Relaxed structures: amorphous Zr74P14Si12

A learned potential made each cell by melting and quenching, and DFT then relaxed it at 0 K.

A cell of the glass, with its volume free (14 P, 12 Si and 74 Zr atoms), relaxed in r2SCAN:
100
Lattice="12.7121 0 0 0 12.7121 0 0 0 12.7121" pbc="T T T"
Zr 9.574 3.922 0.035
Zr 0.66 0.46 0.3
Zr 5.212 9.774 0.273
P 2.789 8.217 0.376
P 7.608 2.199 0.544
Zr 12.612 3.374 0.5
Zr 3.964 12.606 0.58
Zr 2.982 2.806 0.688
Zr 7.167 12.316 0.684
Zr 2.052 5.731 0.815
Zr 6.198 4.575 0.929
Zr 6.956 7.614 1.407
P 11.019 8.564 1.398
Zr 8.733 9.862 1.644
Zr 11.611 5.922 1.688
Zr 2.307 10.466 1.663
Zr 11.958 10.84 2.252
P 10.677 3.623 2.379
Si 9.54 12.29 2.374
Zr 5.503 2.033 2.451
Zr 4.249 7.589 2.629
Si 3.816 4.414 2.706
Zr 0.848 8.081 2.727
Zr 2.262 0.621 2.903
Zr 8.567 2.102 2.923
Zr 8.543 5.347 2.88
Zr 11.567 1.254 3.008
Zr 0.924 3.746 3.15
Zr 4.905 10.829 3.186
Zr 10.367 8.014 3.836
P 6.487 6.843 3.896
Zr 7.209 12.244 4.078
P 4.547 0.607 4.246
P 12.552 6.158 4.193
Zr 2.588 6.162 4.421
Zr 7.431 9.203 4.455
Zr 5.635 4.58 4.729
P 12.518 9.719 4.658
Zr 10.694 4.482 4.835
Zr 2.524 9.486 4.848
Zr 10.252 11.104 4.904
Zr 0.323 12.447 5.008
Si 8.14 3.617 5.093
Zr 3.059 2.715 5.244
Si 12.507 2.424 5.401
Zr 8.286 6.432 5.753
Zr 6.247 1.733 5.92
Zr 9.84 1.451 5.98
Zr 5.046 7.571 5.987
Si 5.62 10.464 6.102
Zr 3.226 12.187 6.082
Zr 0.85 4.776 6.196
Zr 12.016 7.694 6.349
Si 9.365 8.831 6.449
P 3.726 5.152 6.645
Zr 8.236 11.603 6.959
Zr 2.209 7.378 7.308
Zr 0.733 10.571 7.253
P 11.277 12.206 7.334
Zr 8.411 3.817 7.729
Zr 0.652 1.323 7.766
Si 3.411 1.655 7.776
Zr 11.427 3.878 7.872
P 7.144 6.169 8.012
Zr 7.019 8.907 8.021
Zr 3.769 9.713 8.028
P 7.766 1.274 8.082
Zr 5.391 3.498 8.236
Zr 5.505 12.55 8.195
Si 0.15 6.133 8.512
Zr 9.794 6.744 8.636
Zr 2.194 4.079 8.665
Zr 10.204 10.08 8.768
Si 2.579 12.054 8.806
Zr 4.732 6.539 8.952
Zr 10.169 1.103 9.115
Zr 0.135 8.708 9.374
Si 9.846 4.063 10.038
Zr 12.568 12.004 10.031
Zr 8.018 11.897 10.187
Si 5.011 8.924 10.282
Zr 2.609 1.477 10.542
Zr 2.281 6.951 10.473
Zr 7.79 2.339 10.594
Zr 12.242 2.426 10.617
Zr 7.37 5.421 10.554
Zr 4.964 11.616 10.591
P 10.602 8.203 10.675
Zr 4.358 4.382 10.972
Zr 11.926 5.671 11.025
Zr 7.756 8.936 11.105
Zr 2.526 10.231 11.07
Si 1.642 4.224 11.281
Zr 5.376 1.806 11.867
Zr 10.492 10.499 11.977
Zr 5.015 6.933 12.146
Zr 0.178 8.239 12.42
P 0.354 10.774 12.425
Zr 10.063 0.896 12.631
Zr 9.427 7.028 12.658

A cell of the glass, with its volume free (14 P, 12 Si and 74 Zr atoms), relaxed in r2SCAN:
100
Lattice="12.6762 0 0 0 12.6762 0 0 0 12.6762" pbc="T T T"
Zr 7.247 7.101 0.093
Zr 0.49 4.345 0.179
Si 10.023 7.415 0.184
Zr 6.281 4.323 0.268
Zr 5.086 1.514 0.504
Zr 11.91 9.344 0.613
Zr 3.828 11.184 0.553
Zr 8.354 2.312 0.872
P 4.865 8.281 1.011
Zr 9.409 11.924 1.058
Zr 3.187 3.636 1.168
Zr 1.901 7.445 1.397
P 1.632 10.114 1.385
Zr 6.663 10.255 1.512
Zr 12.586 12.22 1.55
P 10.86 3.637 1.6
Si 2.703 0.81 1.763
P 7.008 0.282 1.886
Zr 0.547 2.337 2.268
Zr 11.544 6.379 2.308
Zr 8.669 5.033 2.393
Zr 4.679 5.943 2.5
Zr 9.314 8.775 2.534
Zr 10.065 1.489 2.986
Zr 6.833 7.62 3.074
Zr 6.314 2.697 3.209
Zr 1.621 5.177 3.203
Zr 3.822 9.46 3.19
Zr 4.865 12.428 3.465
Zr 0.585 9.005 3.58
Zr 10.878 11.076 3.895
Zr 1.822 11.89 3.888
P 12.268 0.685 4.103
Zr 3.253 2.331 4.056
Si 6.288 9.983 4.205
P 6.829 5.173 4.256
Zr 7.852 12.253 4.27
Zr 11.706 3.697 4.466
Si 2.875 7.324 4.497
P 10.901 8.416 4.797
Zr 4.265 4.799 5.02
Zr 9.052 6.445 5.039
Zr 8.757 3.258 5.265
Zr 0.197 6.652 5.497
Si 1.633 3.963 5.615
Zr 8.522 9.496 5.749
Zr 5.489 7.733 5.759
P 3.319 0.417 5.881
Zr 10.271 0.379 5.954
Zr 5.845 1.432 6.045
Zr 2.405 9.579 6.134
Zr 0.852 1.347 6.35
Zr 5.162 11.073 6.341
P 10.669 4.98 6.436
Zr 12.204 10.029 6.652
Zr 6.564 4.608 6.762
Si 7.635 11.945 7.075
Zr 3.091 6.234 7.175
Zr 3.449 3.017 7.424
Si 7.678 7.135 7.539
Zr 10.489 7.643 7.48
Zr 11.128 2.524 7.615
Zr 0.243 4.775 7.761
Zr 8.329 1.798 7.921
Zr 9.91 10.784 8.207
Zr 4.069 9.278 8.433
Si 5.877 2.728 8.539
Zr 1.021 7.676 8.522
Zr 2.836 12.586 8.505
Zr 9.149 4.826 8.625
Zr 7.222 9.676 8.749
Si 1.292 10.365 8.853
Si 1.267 2.246 8.955
Zr 5.829 0.06 9.132
Zr 12.252 12.674 9.24
Zr 5.731 5.863 9.414
P 11.342 6.383 9.556
P 3.457 7.158 9.744
P 9.91 2.53 10.051
Zr 2.279 4.758 10.054
Zr 11.702 9.292 10.088
Zr 12.123 3.83 10.248
Zr 8.922 7.464 10.174
Zr 9.046 12.604 10.29
Si 4.12 10.875 10.495
Zr 4.22 2.916 10.65
Zr 7.383 2.598 10.731
P 7.696 5.261 10.884
Zr 5.575 8.822 11.147
P 3.796 0.355 11.154
Zr 2.198 8.843 11.353
Zr 1.331 11.546 11.425
Zr 8.822 9.835 11.742
Si 11.239 11.567 11.686
Zr 1.556 1.697 11.816
Zr 12.604 6.748 11.784
Zr 6.63 11.993 11.917
Zr 9.903 4.757 12.053
Zr 3.912 6.22 12.198
Zr 11.125 1.645 12.341

A cell of the glass, with its volume free (14 P, 12 Si and 74 Zr atoms), relaxed in r2SCAN:
100
Lattice="12.7097 0 0 0 12.7097 0 0 0 12.7097" pbc="T T T"
P 2.271 0.672 0.048
Zr 6.814 1.03 0.098
Zr 3.039 6.389 0.167
Zr 1.646 3.299 0.268
Zr 5.918 5.21 0.411
Zr 5.804 8.629 0.482
Zr 9.689 5.375 0.555
Si 11.384 7.619 0.685
Zr 4.448 2.365 0.878
Zr 11.438 10.349 0.876
Zr 4.323 11.692 0.857
Si 3.129 9.035 1.022
Si 7.05 11.146 1.021
Zr 8.879 9.076 1.155
Zr 1.393 11.099 1.354
Zr 9.323 0.057 1.474
Zr 0 5.446 1.466
Zr 11.21 2.564 1.813
Zr 7.565 3.215 2.235
Si 11.982 12.566 2.406
Zr 2.962 4.593 2.635
Zr 7.517 6.561 2.624
Zr 1.971 1.032 2.677
Zr 1.21 7.915 2.662
Zr 4.505 7.33 2.786
Zr 6.362 0.41 2.926
P 0.747 3.341 2.966
Zr 10.828 7.432 3.267
P 4.426 2.41 3.52
Zr 6.431 9.944 3.527
Zr 10.01 4.551 3.743
Zr 3.247 10.127 3.717
Zr 9.787 11.251 3.813
P 8.712 8.819 3.904
Zr 0.101 10.526 4.21
Zr 11.994 1.716 4.466
P 2.7 6.471 4.505
Zr 8.997 1.745 4.64
P 7.584 4.341 4.575
Zr 5.068 5.017 4.748
Zr 0.223 5.344 4.664
Zr 4.187 0.059 4.995
Zr 2.476 2.762 5.268
Zr 6.147 2.277 5.523
Zr 7.862 6.847 5.46
P 10.463 6.275 5.71
Zr 1.23 12.69 5.665
Zr 4.656 7.909 5.823
Zr 10.781 8.978 5.838
Zr 7.42 12.264 5.823
P 5.252 10.493 5.896
Zr 1.23 8.158 5.967
Zr 10.781 12.501 6.399
Si 10.553 2.925 6.541
Zr 7.928 9.553 6.604
Zr 2.334 5.483 6.967
Zr 8.416 4.445 7.149
Si 0.05 10.574 7.092
Zr 2.877 10.408 7.171
Zr 0.382 2.54 7.288
Zr 12.085 5.674 7.635
P 6.309 2.924 7.885
Zr 5.262 5.417 7.863
Zr 5.511 0.279 8.089
Si 7.224 7.154 8.149
Zr 2.345 0.399 8.248
Zr 8.642 1.425 8.164
Zr 9.875 7.313 8.207
Si 3.282 7.776 8.234
Zr 3.581 3.05 8.437
Zr 5.516 9.399 8.441
Zr 10.26 10.374 8.546
Si 7.716 11.333 8.835
Zr 11.983 0.077 9.127
P 0.922 4.26 9.097
Zr 0.406 8.62 9.064
Zr 10.926 3.389 9.331
Si 3.909 11.341 9.535
Zr 2.342 6.077 10.125
Zr 7.942 8.848 10.199
Si 7.226 0.555 10.289
Zr 6.379 3.193 10.322
Zr 8.482 5.489 10.321
Zr 1.14 2.041 10.404
Zr 5.503 6.844 10.55
P 11.795 10.58 10.823
Zr 4.175 1.042 10.851
Zr 12.136 5.855 10.939
Zr 3.439 9.014 10.872
Zr 1.587 11.549 10.938
Zr 10.437 8.292 11.041
Zr 6.037 10.931 11.115
Si 3.974 4.086 11.237
Zr 9.235 11.516 11.385
Zr 9.499 2.032 11.614
P 11.8 3.429 12.135
Zr 0.827 8.589 12.104
Zr 12.117 0.495 12.415
P 7.831 3.699 12.375
P 7.778 7.099 12.357

A cell of the glass, with its volume free (14 P, 12 Si and 74 Zr atoms), relaxed in r2SCAN:
100
Lattice="12.6984 0 0 0 12.6984 0 0 0 12.6984" pbc="T T T"
Zr 7.368 5.919 0.229
Si 7.642 1.103 0.268
Zr 0.913 4.338 0.567
Si 0.945 10.261 0.585
Zr 3.151 11.865 0.75
Zr 6.42 8.752 0.875
P 5.56 4.337 1.228
Si 2.103 6.696 1.344
Zr 6.205 11.789 1.373
Zr 8.112 3.327 1.53
Zr 11.024 10.778 1.458
Zr 5.221 1.735 1.682
Zr 9.239 8.294 1.726
Zr 11.202 2.92 1.776
P 11.773 0.469 2.049
P 4.444 10.009 2.07
Zr 1.787 1.568 2.334
Zr 12.162 7.869 2.281
Zr 3.213 4.127 2.402
P 11.998 5.287 2.435
Zr 4.668 6.634 2.403
Zr 9.068 0.519 2.609
Zr 9.494 5.612 2.971
Zr 2.317 8.955 2.973
Si 7.171 7.325 3.151
Zr 0.842 11.54 3.291
Zr 7.907 10.524 3.419
Zr 3.901 12.245 3.715
Si 9.379 3.064 3.885
Zr 6.444 4.116 3.861
P 4.221 2.253 4.022
Zr 1.389 6.129 4.027
Zr 6.68 0.737 4.45
Zr 5.321 9.251 4.379
Zr 10.576 10.323 4.374
Zr 11.612 0.954 4.578
P 3.736 7.191 4.654
Zr 11.903 4.044 4.872
Zr 9.248 7.769 4.992
P 2.682 10.45 5.132
Zr 1.752 2.26 5.172
P 9.038 12.327 5.251
Zr 3.813 4.657 5.415
Zr 0.235 9.4 5.478
Zr 6.216 6.68 5.718
Zr 9.106 4.951 6.116
Zr 9.48 2.091 6.366
Zr 4.614 1.586 6.522
Zr 7.894 10.095 6.457
Zr 4.906 11.271 6.528
Zr 11.873 6.751 6.578
Zr 2.709 8.23 6.683
Zr 6.402 3.898 6.928
Si 10.528 9.133 7.119
Zr 10.911 11.881 7.116
Zr 1.822 12.062 7.054
Zr 7.485 0.412 7.423
Zr 12.337 2.129 7.395
Zr 1.571 4.777 7.502
P 4.459 5.969 7.747
Si 2.358 1.988 7.781
Zr 8.754 7.148 8.068
Zr 5.828 8.491 8.314
Zr 0.32 9.588 8.482
P 0.8 7.02 8.701
Si 3.444 10.194 8.668
Si 6.51 11.064 8.704
P 5.951 2.061 8.923
Zr 8.238 3.326 8.868
Zr 11.042 4.5 9.027
Zr 9.088 10.413 9.223
Si 0.012 12.273 9.178
Zr 3.865 3.772 9.306
Zr 4.132 0.338 9.458
Zr 10.379 1.202 9.544
Zr 6.412 5.677 9.646
Zr 3.247 7.436 9.707
Zr 11.118 7.609 9.847
Zr 0.936 1.989 9.986
Zr 7.391 0.344 10.471
Zr 0.973 5.004 10.462
P 9.051 5.767 10.456
Zr 1.94 10.932 10.744
Zr 5.417 10.443 11.018
Zr 8.32 8.24 11.13
Zr 11.498 10.646 11.071
Si 5.565 7.651 11.212
Zr 5.908 2.981 11.514
Zr 8.965 3.268 11.515
Si 11.689 3.113 11.602
Zr 0.749 7.777 11.753
P 5.021 0.378 11.973
Zr 3.834 5.512 12.105
Zr 2.98 2.167 12.157
P 10.88 8.45 12.441
Zr 10.244 0.656 12.474
Zr 0.449 0.393 12.552
Zr 10.738 5.75 12.627
Zr 8.545 10.922 12.619
Zr 3.411 8.696 12.651

A cell of the glass, with its volume free (14 P, 12 Si and 74 Zr atoms), relaxed in r2SCAN:
100
Lattice="12.7261 0 0 0 12.7261 0 0 0 12.7261" pbc="T T T"
Zr 2.66 11.356 0.054
Zr 5.151 9.917 0.193
Zr 7.423 7.541 0.529
Zr 8.261 4.438 0.588
Zr 11.465 3.967 0.801
Zr 12.587 0.414 0.897
Zr 2.549 4.634 0.913
Zr 11.07 7.141 0.902
Zr 2.122 8.575 0.884
Zr 5.495 3.313 1.027
Zr 3.092 1.383 1.131
Zr 11.887 10.114 1.196
P 9.362 8.968 1.5
Si 0.769 6.444 1.582
Zr 6.049 12.595 1.597
Zr 8.837 1.759 1.848
Zr 9.657 11.72 1.944
P 0.873 2.688 2.012
P 4.971 8.203 2.154
Si 1.277 11.045 2.532
Zr 7.171 9.694 2.73
Zr 3.922 10.667 2.897
P 10.05 3.943 2.983
Zr 5.777 5.803 3.002
Zr 9.034 6.393 3.279
Zr 2.881 6.815 3.286
Zr 12.553 4.896 3.425
Zr 3.128 3.646 3.546
Zr 0.492 8.431 3.55
Zr 1.855 0.768 3.829
Zr 7.666 3.381 3.807
Zr 5.162 1.313 3.873
Zr 10.107 9.244 3.94
Zr 11.339 1.843 3.972
P 6.026 11.467 4.181
Zr 8.232 0.236 4.319
Zr 11.944 11.585 4.376
P 11.271 6.928 4.674
P 7.68 8.088 4.915
Zr 5.006 8.751 4.995
Si 5.411 3.731 5.244
P 2.394 8.109 5.61
Zr 10.305 4.457 5.722
Zr 0.883 3.317 5.809
Zr 7.216 5.609 5.76
Zr 3.903 5.866 5.814
Zr 2.022 10.752 5.769
Zr 0.693 6.075 5.978
Zr 7.64 10.458 6.112
P 10.327 10.392 6.218
Zr 4.758 12.191 6.336
Zr 3.564 2.21 6.363
Zr 12.442 8.806 6.414
Zr 0.788 0.696 6.517
Zr 9.677 7.533 6.708
Zr 9.827 0.294 6.752
Zr 7.049 2.084 6.842
Si 11.418 2.494 7.162
Zr 6.7 7.805 7.623
P 2.47 4.531 7.686
Zr 12.203 11.474 7.76
Zr 4.221 9.567 7.959
Zr 5.216 4.639 8.073
Zr 2.261 7.168 8.192
Zr 8.436 5.144 8.284
Si 5.002 1.296 8.56
Si 1.318 9.728 8.562
Zr 9.431 9.973 8.59
Zr 12.68 4.594 8.731
Zr 6.556 11.686 8.786
Zr 2.783 12.093 8.916
Zr 9.518 2.885 9.144
Zr 2.662 2.413 9.336
Zr 11.905 7.888 9.281
P 8.969 7.586 9.426
Zr 12.344 1.353 9.49
Si 4.71 7.18 9.582
Zr 9.811 12.43 9.707
Si 7.59 1.118 10.171
Zr 3.106 5.111 10.385
Zr 6.667 8.98 10.408
Zr 6.04 3.281 10.475
Si 4.578 10.763 10.452
Zr 6.995 6.055 10.667
Zr 2.65 8.731 10.722
P 11.485 3.601 10.828
Zr 12.657 11.037 10.769
Zr 10.057 5.718 11.023
Si 1.72 0.464 11.196
Zr 4.85 0.614 11.334
Zr 0.52 5.971 11.55
Zr 9.834 9.174 11.565
Zr 1.016 2.931 11.801
P 3.699 2.987 11.805
Si 12.659 8.578 11.816
Zr 9.97 1.647 11.896
Zr 7.725 11.641 11.952
P 10.556 11.747 12.213
Si 7.194 1.673 12.48
Zr 4.668 6.666 12.598

A cell of the glass, with its volume free (14 P, 12 Si and 74 Zr atoms), relaxed in r2SCAN:
100
Lattice="12.6853 0 0 0 12.6853 0 0 0 12.6853" pbc="T T T"
Zr 12.218 4.641 0.151
P 11.502 12.184 0.539
Zr 7.845 1.99 0.594
Zr 4.881 12.265 0.597
Zr 4.61 3.061 0.934
P 10.668 7.051 0.859
Zr 8.827 11.502 0.887
Zr 2.641 6.149 1.037
P 2.529 0.648 1.24
Zr 6.221 9.64 1.293
Zr 10.759 1.902 1.543
Zr 5.954 6.559 1.531
Zr 11.439 9.682 1.631
P 6.829 4.116 1.808
Si 1.506 8.724 1.802
Zr 9.511 4.803 1.873
Zr 1.594 3.119 2.122
P 4.131 8.298 2.189
Zr 3.15 10.822 2.487
Zr 0.351 0.119 2.66
Zr 12.468 6.785 2.702
Zr 8.771 8.048 2.667
P 8.686 0.608 2.851
Zr 6.485 11.816 3.372
Zr 4.479 4.716 3.489
P 1.866 5.293 3.469
Zr 3.701 1.275 3.614
Zr 6.741 2.313 3.721
Zr 10.089 11.16 3.916
Zr 7.461 5.449 3.981
P 10.912 8.592 4.1
Zr 12.183 4.046 4.22
Zr 0.595 9.809 4.179
Zr 2.8 7.582 4.296
Zr 5.957 8.104 4.372
Zr 9.889 2.372 4.536
P 1.951 12.096 4.618
Si 1.148 1.889 4.656
Zr 10.292 6.042 5.065
Zr 4.059 10.697 5.182
Si 0.39 6.519 5.354
Zr 8.36 0.34 5.54
Si 4.771 3.016 5.6
Zr 12.096 12.491 5.673
Zr 8.834 8.529 5.816
Zr 2.235 4.192 5.909
Zr 5.749 0.551 6.33
Zr 6.826 10.492 6.353
Si 7.384 6.252 6.46
Zr 7.533 3.455 6.601
Zr 4.741 5.788 6.559
P 4.394 8.416 6.551
Zr 2.882 0.915 6.661
Zr 11.65 8.878 6.705
Si 10.504 3.877 6.808
Si 9.784 11.027 6.837
Zr 1.558 10.78 6.977
Zr 0.083 2.227 7.137
Zr 1.913 7.689 7.289
Zr 10.091 1.282 7.784
Zr 12.479 5.528 7.765
Zr 9.482 6.218 8.082
Zr 6.603 8.161 8.111
Zr 4.237 10.595 8.21
Zr 4.355 3.106 8.293
P 2.664 5.336 8.41
Zr 11.745 11.508 8.75
Zr 7.953 12.046 8.751
Zr 6.586 5.142 9.028
Zr 9.414 9.235 9.023
Zr 3.937 7.647 9.311
Zr 1.818 0.065 9.425
Zr 5.181 0.514 9.367
Si 11.949 7.961 9.437
P 12.158 1.318 9.609
Zr 1.492 3.263 9.585
Zr 8.115 2.594 9.743
Zr 11.062 3.646 9.667
Zr 1.576 9.663 9.858
Si 8.062 7.159 10.161
Zr 1.201 6.156 10.517
Zr 6.202 10.092 10.667
Zr 4.115 4.909 10.887
Si 3.654 11.365 10.905
Si 5.772 2.771 11.013
Zr 10.37 6.189 11.044
P 8.796 10.918 10.992
Zr 10.053 0.688 11.158
Zr 11.336 10.325 11.308
Zr 6.965 0.212 11.436
Zr 3.323 1.484 11.489
Zr 5.817 7.339 11.5
Zr 7.419 4.905 11.953
P 9.839 3.451 12.111
Zr 0.363 1.515 12.172
Si 2.033 3.87 12.212
Zr 0.173 7.996 12.223
Zr 8.808 8.531 12.384
Zr 3.471 8.957 12.378
Zr 1.409 11.223 12.618
